Relaxed surfaces of BiTiRuO6 (P312)

Miller indices refer to the conventional cell with roughly a = 5.2 Å, c = 5.0 Å. A slab's termination, or an adsorbate's site, needn't be the most stable one. Unless it was free, the lattice is the bulk crystal's, which may come from another functional.

A (11-22) slab (12 Bi, 72 O, 12 Ru and 12 Ti atoms), relaxed in r2SCAN+rVV10:
108
Lattice="8.8969 0 0 0 14.2276 0 0 0 24.2023" pbc="T T F"
O 0.006 2.828 7.041
O 0.006 9.942 7.041
O 6.425 4.897 7.264
O 6.425 12.011 7.264
O 2.578 2.182 7.531
O 2.579 9.296 7.532
O 6.373 2.002 7.556
O 6.373 9.116 7.556
Ru 7.46 3.655 7.833
O 2.803 5.036 7.843
Ru 7.46 10.769 7.833
O 2.803 12.15 7.843
Bi 8.809 0.018 7.859
Ti 1.538 3.778 7.941
Bi 8.809 7.132 7.859
Ti 1.539 10.892 7.941
O 0.056 5.037 8.172
O 0.056 12.15 8.173
O 4.372 0.44 9.027
O 4.372 7.554 9.027
Ti 5.881 1.686 9.235
Ti 5.881 8.8 9.235
O 1.472 0.309 9.273
Ru 2.909 1.691 9.288
Bi 4.326 5.257 9.324
O 1.472 7.423 9.273
Ru 2.909 8.805 9.289
Bi 4.326 12.371 9.324
O 7.333 0.248 9.359
O 7.333 7.362 9.359
O 4.395 2.905 9.582
O 7.207 3.16 9.624
O 4.395 10.018 9.582
O 7.207 10.274 9.624
O 1.603 3.141 9.661
O 1.604 10.255 9.661
O 2.835 5.51 10.975
O 0.003 5.739 11.012
O 2.835 12.624 10.975
O 0.003 12.853 11.012
O 6.161 5.547 11.138
O 6.161 12.661 11.138
O 2.826 1.231 11.235
O 2.826 8.344 11.235
O 6.079 1.231 11.296
Ti 1.474 6.993 11.278
Ru 7.431 6.989 11.307
O 6.079 8.344 11.296
Ti 1.474 14.106 11.277
Ru 7.431 14.103 11.307
Bi 8.856 3.458 11.384
Bi 8.856 10.571 11.384
O 0.012 1.099 11.607
O 0.012 8.212 11.607
O 4.461 3.857 12.596
O 4.461 10.971 12.596
Bi 4.407 1.498 12.818
Bi 4.407 8.612 12.818
O 1.63 3.725 12.906
Ru 2.982 5.08 12.895
Ti 5.922 5.077 12.925
O 1.63 10.838 12.906
Ru 2.982 12.194 12.895
Ti 5.922 12.19 12.925
O 7.275 3.725 12.967
O 7.275 10.839 12.967
O 1.712 6.522 13.065
O 1.712 13.636 13.064
O 4.452 6.33 13.19
O 7.283 6.559 13.227
O 4.452 13.443 13.19
O 7.283 13.672 13.227
O 6.052 1.815 14.541
O 6.052 8.928 14.541
O 2.758 1.796 14.578
O 8.844 2.051 14.62
O 2.758 8.909 14.578
O 8.844 9.165 14.62
O 2.884 4.707 14.843
O 2.884 11.821 14.843
Ru 7.357 3.264 14.914
O 5.921 4.646 14.929
Bi 8.775 6.812 14.878
Ru 7.357 10.378 14.914
O 5.921 11.76 14.929
Bi 8.775 13.926 14.878
Ti 1.432 3.269 14.967
Ti 1.432 10.383 14.967
O 8.82 4.515 15.176
O 8.82 11.629 15.175
O 4.504 7.033 16.03
O 4.504 14.146 16.03
Ti 5.987 1.177 16.261
Bi 4.361 4.937 16.343
Ti 5.987 8.291 16.261
Bi 4.361 12.051 16.343
Ru 3.012 1.301 16.37
O 7.252 7.033 16.359
Ru 3.012 8.414 16.369
O 7.252 14.147 16.359
O 1.924 2.953 16.646
O 1.924 10.067 16.646
O 7.027 2.773 16.671
O 7.027 9.887 16.671
O 1.977 0.058 16.939
O 1.977 7.172 16.938
O 4.455 2.128 17.162
O 4.455 9.241 17.162

A (0001) slab (6 Bi, 36 O, 6 Ru and 6 Ti atoms), relaxed in r2SCAN+rVV10:
54
Lattice="5.1372 0 0 0 8.8969 0 0 0 29.4668" pbc="T T F"
Bi 2.607 4.427 7.715
O 1.96 0.057 8.688
O 4.152 1.779 8.727
O 1.654 5.974 8.732
O 4.164 7.119 8.677
O 1.659 2.923 8.79
O 4.402 4.434 8.771
Ti 2.612 7.508 9.623
Ru 2.628 1.461 9.756
Ru 5.09 5.963 9.868
Ti 5.103 2.89 9.969
O 0.957 7.279 10.803
O 3.297 8.89 10.817
O 0.948 1.578 10.867
O 0.649 4.46 10.912
O 3.541 6.139 10.917
O 3.513 2.789 10.965
Bi 2.554 4.481 12.294
Bi 0.018 8.851 12.252
O 1.903 0.006 13.651
O 4.192 1.62 13.668
O 1.633 2.818 13.663
O 4.451 4.445 13.666
O 1.608 6.095 13.652
O 4.188 7.238 13.665
Ru 2.567 1.486 14.733
Ti 5.135 2.944 14.733
Ru 5.135 5.918 14.733
Ti 2.567 7.427 14.733
O 3.231 0.006 15.815
O 0.941 1.62 15.799
O 3.5 2.818 15.804
O 0.682 4.445 15.801
O 3.525 6.095 15.815
O 0.945 7.238 15.802
Bi 2.58 4.481 17.173
Bi 5.115 8.851 17.215
O 1.62 2.789 18.502
O 1.592 6.139 18.55
O 4.185 1.578 18.6
O 4.484 4.46 18.555
O 1.836 8.89 18.649
O 4.176 7.279 18.664
Ti 0.031 2.89 19.498
Ru 0.043 5.963 19.599
Ru 2.505 1.461 19.711
Ti 2.521 7.508 19.844
O 0.982 1.779 20.74
O 3.475 2.923 20.676
O 0.731 4.434 20.695
O 3.479 5.974 20.735
O 3.173 0.057 20.778
O 0.969 7.119 20.79
Bi 2.526 4.427 21.752

A (2-1-12) slab (12 Bi, 72 O, 12 Ru and 12 Ti atoms), relaxed in r2SCAN+rVV10:
108
Lattice="8.8969 0 0 0 14.2314 0 0 0 26.0666" pbc="T T F"
O 0.179 0.473 7.51
O 0.179 7.589 7.51
O 6.625 6.019 7.848
O 6.625 13.135 7.848
O 1.667 5.245 8.433
O 1.667 12.36 8.433
Ru 7.511 0.099 8.645
Ru 7.511 7.215 8.645
O 7.221 1.956 8.815
Bi 0.209 3.671 8.786
Ti 1.344 6.965 8.77
O 7.221 9.072 8.815
Bi 0.209 10.787 8.786
Ti 1.344 14.081 8.77
O 1.55 2.08 9.102
O 1.55 9.196 9.102
O 4.411 2.413 9.188
O 4.411 9.529 9.188
O 2.911 0.143 9.944
O 2.911 7.259 9.944
O 8.809 6.744 9.959
O 8.809 13.859 9.959
O 6.011 0.125 10.107
O 6.011 7.241 10.107
Ti 5.899 2 10.252
Ti 5.899 9.116 10.252
Ru 3.003 2.059 10.382
Bi 4.484 5.648 10.389
Ru 3.002 9.175 10.382
Bi 4.484 12.764 10.389
O 6.202 3.956 10.672
O 6.202 11.072 10.672
O 2.811 3.93 10.828
O 2.811 11.045 10.829
O 0.08 4.018 10.917
O 0.08 11.134 10.918
O 4.479 1.781 11.617
O 4.479 8.897 11.617
O 7.288 1.962 11.76
O 7.288 9.078 11.76
O 1.711 1.915 11.911
O 1.711 9.03 11.911
Ru 7.413 3.82 12.134
Ru 7.413 10.936 12.134
Bi 0.01 0.332 12.264
Ti 1.548 3.779 12.257
Bi 0.01 7.448 12.264
Ti 1.548 10.895 12.257
O 7.317 5.763 12.447
O 7.317 12.879 12.447
O 1.619 5.769 12.571
O 4.445 5.98 12.555
O 1.619 12.884 12.572
O 4.445 13.096 12.555
O 8.893 3.598 13.511
O 6.068 3.81 13.495
O 8.893 10.714 13.511
O 6.068 10.926 13.495
O 2.869 3.815 13.62
O 2.869 10.931 13.62
Bi 4.458 2.13 13.802
Ti 5.996 5.799 13.81
Bi 4.458 9.246 13.802
Ti 5.996 12.915 13.81
Ru 2.965 5.759 13.933
Ru 2.965 12.874 13.933
O 6.16 0.548 14.156
O 6.159 7.664 14.155
O 2.84 0.501 14.306
O 2.84 7.617 14.306
O 0.03 0.681 14.449
O 0.03 7.797 14.449
O 4.528 5.56 15.149
O 4.528 12.676 15.149
O 7.26 5.649 15.238
O 7.26 12.765 15.238
O 1.754 5.622 15.394
O 1.754 12.738 15.394
Ru 7.451 0.404 15.684
Bi 0.035 3.93 15.678
Ru 7.451 7.52 15.684
Bi 0.035 11.046 15.678
Ti 1.45 0.462 15.815
Ti 1.45 7.578 15.815
O 1.563 2.337 15.959
O 1.563 9.453 15.96
O 7.359 2.32 16.122
O 4.36 2.835 16.108
O 7.359 9.435 16.122
O 4.36 9.951 16.108
O 8.86 0.05 16.878
O 8.86 7.165 16.878
O 5.999 0.383 16.964
O 5.999 7.498 16.964
O 2.772 0.506 17.251
Ti 5.792 2.613 17.297
Bi 4.657 5.907 17.28
O 2.772 7.622 17.251
Ti 5.792 9.729 17.297
Bi 4.657 13.023 17.28
Ru 3.062 2.363 17.422
Ru 3.062 9.479 17.422
O 6.115 4.334 17.634
O 6.115 11.449 17.634
O 2.177 3.56 18.219
O 2.176 10.675 18.219
O 4.627 1.99 18.556
O 4.627 9.105 18.557

A (0001) slab (10 Bi, 60 O, 10 Ru and 10 Ti atoms), relaxed in r2SCAN+rVV10 with the first 32 atoms held:
90
Lattice="5.1372 0 0 0 8.8969 0 0 0 39.3113" pbc="T T F"
O 3.241 0.004 15.806
O 0.949 1.638 15.807
O 3.508 2.807 15.803
O 0.672 4.453 15.806
O 3.518 6.086 15.807
O 0.939 7.255 15.803
Bi 5.135 0.001 17.195
Bi 2.566 4.45 17.195
O 1.891 0.004 18.583
O 4.183 1.638 18.582
O 1.624 2.807 18.586
O 4.459 4.453 18.583
O 1.614 6.086 18.582
O 4.193 7.255 18.586
Ru 2.565 1.482 19.656
Ti 5.134 2.965 19.656
Ru 5.134 5.93 19.656
Ti 2.565 7.414 19.656
O 3.24 0.004 20.728
O 0.948 1.638 20.73
O 3.506 2.807 20.725
O 0.671 4.453 20.728
O 3.516 6.086 20.73
O 0.938 7.255 20.725
Bi 5.133 0.001 22.117
Bi 2.565 4.45 22.117
O 1.89 0.004 23.505
O 4.182 1.638 23.504
O 1.623 2.807 23.508
O 4.458 4.453 23.505
O 1.613 6.086 23.504
O 4.191 7.255 23.508
Bi 2.608 4.433 7.716
O 1.96 0.063 8.691
O 4.152 1.784 8.73
O 1.656 5.98 8.733
O 4.167 7.126 8.679
O 1.658 2.929 8.792
O 4.403 4.439 8.773
Ti 2.615 7.515 9.623
Ru 2.628 1.468 9.759
Ru 5.092 5.969 9.869
Ti 5.102 2.895 9.97
O 3.297 -0.001 10.819
O 0.961 7.283 10.804
O 0.948 1.585 10.869
O 0.65 4.465 10.913
O 3.544 6.145 10.918
O 3.511 2.796 10.966
Bi 2.551 4.488 12.296
Bi 0.022 8.853 12.252
O 1.901 0.009 13.651
O 4.197 1.622 13.665
O 1.636 2.822 13.664
O 4.452 4.451 13.667
O 1.603 6.1 13.654
O 4.186 7.241 13.664
Ru 2.573 1.486 14.728
Ti 5.136 2.955 14.73
Ru 5.129 5.926 14.739
Ti 2.566 7.423 14.737
Ru 2.557 1.486 24.583
Ti 5.132 2.955 24.581
Ru 0.001 5.926 24.572
Ti 2.565 7.423 24.574
O 0.934 1.622 25.646
O 3.494 2.822 25.647
O 0.679 4.451 25.644
O 0.945 7.241 25.647
O 3.23 0.009 25.66
O 3.528 6.1 25.657
Bi 2.58 4.488 27.015
Bi 5.109 8.853 27.059
O 1.619 2.796 28.345
O 4.183 1.585 28.442
O 4.481 4.465 28.398
O 1.587 6.145 28.393
O 1.833 -0.001 28.492
O 4.17 7.283 28.507
Ti 0.028 2.895 29.341
Ru 0.038 5.969 29.442
Ru 2.502 1.468 29.552
Ti 2.516 7.515 29.688
O 3.472 2.929 30.52
O 0.728 4.439 30.538
O 3.17 0.063 30.62
O 0.979 1.784 30.582
O 3.474 5.98 30.578
O 0.963 7.126 30.633
Bi 2.523 4.433 31.595
